Relaxed surfaces of AgGaZnS3 (C2221)

Miller indices refer to the conventional cell with roughly a = 5.6 Å, b = 15.9 Å, c = 5.6 Å. A slab's termination, or an adsorbate's site, needn't be the most stable one. Unless it was free, the lattice is the bulk crystal's, which may come from another functional.

A (110) slab (4 Ag, 4 Ga, 12 S and 4 Zn atoms), relaxed in r2SCAN:
24
Lattice="5.5098 0 0 0 8.4375 0 0 0 26.0913" pbc="T T F"
Ag 4.12 6.772 8.134
S 0.297 5.153 8.166
S 2.519 8.14 9.164
Zn 4.459 3.951 9.594
Ga 1.349 6.281 9.862
S 5.449 1.939 9.95
Ga 4.078 0.325 10.782
S 2.57 4.501 10.75
S 5.416 7.027 11.5
Zn 1.354 2.658 11.666
S 2.888 1.138 12.556
Ag 4.084 5.195 12.668
Ag 1.329 7.811 13.424
S 0.133 3.43 13.535
Zn 4.108 1.911 14.426
S 2.661 5.978 14.591
S 5.325 0.067 15.341
Ga 1.323 4.243 15.31
S 2.694 2.629 16.141
Ga 4.104 6.725 16.229
Zn 1.704 0.617 16.498
S 5.274 4.866 16.927
S 3.052 7.853 17.926
Ag 1.365 6.233 17.958

A (130) slab (6 Ag, 6 Ga, 18 S and 6 Zn atoms), relaxed in r2SCAN:
36
Lattice="5.5098 0 0 0 11.6826 0 0 0 24.3503" pbc="T T F"
S 5.307 1.254 6.725
S 0.108 8.556 7.288
S 5.48 4.849 7.466
Ag 4.555 10.787 7.581
Ga 4.452 2.898 7.818
Zn 4.412 6.805 8.029
Ag 1.057 0.911 8.887
Ga 1.297 8.72 9.182
S 2.797 2.856 9.333
Zn 1.39 4.738 9.321
S 2.545 6.758 9.309
S 2.658 10.561 9.285
S 5.462 8.728 11.059
Ga 4.044 10.527 11.12
S 5.341 0.741 11.188
Zn 4.048 2.694 11.345
S 0.086 4.483 11.285
Ag 4.185 6.567 11.255
Zn 1.293 0.605 13.005
Ag 1.43 8.415 13.095
S 2.84 10.499 13.066
S 2.586 2.558 13.163
Ga 1.289 4.455 13.231
S 2.707 6.254 13.291
S 0.042 0.444 15.018
S 5.3 8.224 15.041
Zn 4.145 10.244 15.029
S 5.413 4.421 15.065
Ga 4.052 6.262 15.168
Ag 3.812 2.389 15.463
Zn 1.657 8.177 16.321
Ga 1.697 0.401 16.532
Ag 1.8 4.195 16.769
S 2.725 10.133 16.884
S 2.863 6.426 17.062
S 2.552 2.046 17.626

A (101) slab (12 Ag, 12 Ga, 36 S and 12 Zn atoms), relaxed in r2SCAN:
72
Lattice="7.9375 0 0 0 15.8783 0 0 0 24.6447" pbc="T T F"
S 3.231 7.875 6.752
S 6.963 12.896 6.871
S 2.874 2.763 7.29
S 7.191 2.672 7.356
S 6.901 8.13 7.453
S 3.056 13.122 7.499
Ag 5.008 1.664 7.8
Ag 1.209 6.975 7.773
Ga 4.952 7.065 7.776
Zn 0.914 12.198 7.84
Ga 1.11 1.65 7.935
Zn 5.139 12.11 7.901
Ag 3.036 9.019 8.984
Ag 6.883 14.156 9.028
S 4.989 5.25 9.101
S 1.058 15.676 9.191
Zn 3.014 3.964 9.265
Zn 6.984 3.976 9.254
Ga 3.011 14.447 9.346
Ga 7.019 9.274 9.412
S 0.967 10.554 9.447
S 1.032 5.224 9.545
S 4.893 15.724 9.51
S 5.084 10.512 9.556
Ag 0.943 1.324 11.234
S 6.735 2.669 11.222
S 2.917 13.13 11.232
Ga 4.926 1.261 11.33
S 3.101 2.654 11.258
Ag 4.881 6.559 11.289
S 7.024 7.911 11.264
Ga 0.942 6.579 11.392
S 2.776 7.954 11.397
Zn 0.971 11.823 11.434
S 6.933 13.126 11.439
Zn 4.913 11.881 11.453
S 5.017 0.014 13.247
Zn 2.88 3.941 13.192
Zn 6.822 3.884 13.211
S 0.86 5.186 13.206
Ga 2.867 9.2 13.315
Ga 6.852 14.519 13.253
S 4.876 5.19 13.413
Ag 6.851 9.264 13.41
S 1.058 10.609 13.422
S 4.693 10.593 13.387
Ag 2.913 14.498 13.356
S 0.769 15.85 13.381
S 2.709 2.573 15.089
S 2.901 7.784 15.135
S 6.761 13.163 15.1
Ga 0.774 1.335 15.233
S 6.826 2.615 15.198
Ga 4.783 6.507 15.298
Zn 0.809 11.915 15.39
Zn 4.779 11.903 15.38
S 6.735 7.736 15.453
S 2.804 13.189 15.544
Ag 0.91 6.217 15.617
Ag 4.757 1.079 15.661
Zn 2.654 4.171 16.743
Ga 6.683 9.59 16.71
Zn 6.879 4.259 16.804
Ag 2.785 9.603 16.845
Ag 6.584 14.914 16.872
Ga 2.841 15.004 16.869
S 4.737 5.183 17.146
S 0.892 0.191 17.192
S 0.603 10.611 17.288
S 4.919 10.702 17.355
S 0.83 4.957 17.774
S 4.563 15.814 17.893

A (021) slab (6 Ag, 6 Ga, 18 S and 6 Zn atoms), relaxed in r2SCAN with the first 12 atoms held:
36
Lattice="5.7136 0 0 -2.8568 9.6637 0 0 0 27.4896" pbc="T T F"
Ag 2.857 3.027 11.727
S -1.249 4.952 12.068
Ag 2.857 6.876 12.409
S -1.334 8.828 12.899
Zn 0 0.937 13.177
S 1.334 2.803 13.727
Ga 0 4.646 13.957
S 1.249 6.522 14.331
Ga 0 8.399 14.705
S 4.191 0.578 14.935
Zn 2.857 2.444 15.485
S 4.379 4.216 15.763
S 4.841 1.739 7.264
Ag 2.98 0.454 7.838
Ag 3.237 3.381 8.249
S -1.35 5.648 8.339
Ga -0.058 1.521 9.328
Zn 3.144 7.241 9.268
S -1.546 9.298 9.277
S 1.265 3.363 9.762
Ga -0.044 5.204 10.107
S 1.243 7.102 10.447
Zn 0.026 9.045 11.01
S 4.414 1.105 11.238
Ag 2.86 6.218 16.304
S -1.228 8.138 16.6
Ag 5.495 0.18 17.095
S 1.478 2.184 17.366
Zn 0.016 4.035 17.705
S 1.237 5.912 18.226
Ga -0.12 7.796 18.623
Ga 3.191 1.839 18.74
S 1.269 9.57 19.192
Zn 3.195 5.648 19.363
S 4.281 3.605 19.519
S -1.559 7.427 20.232
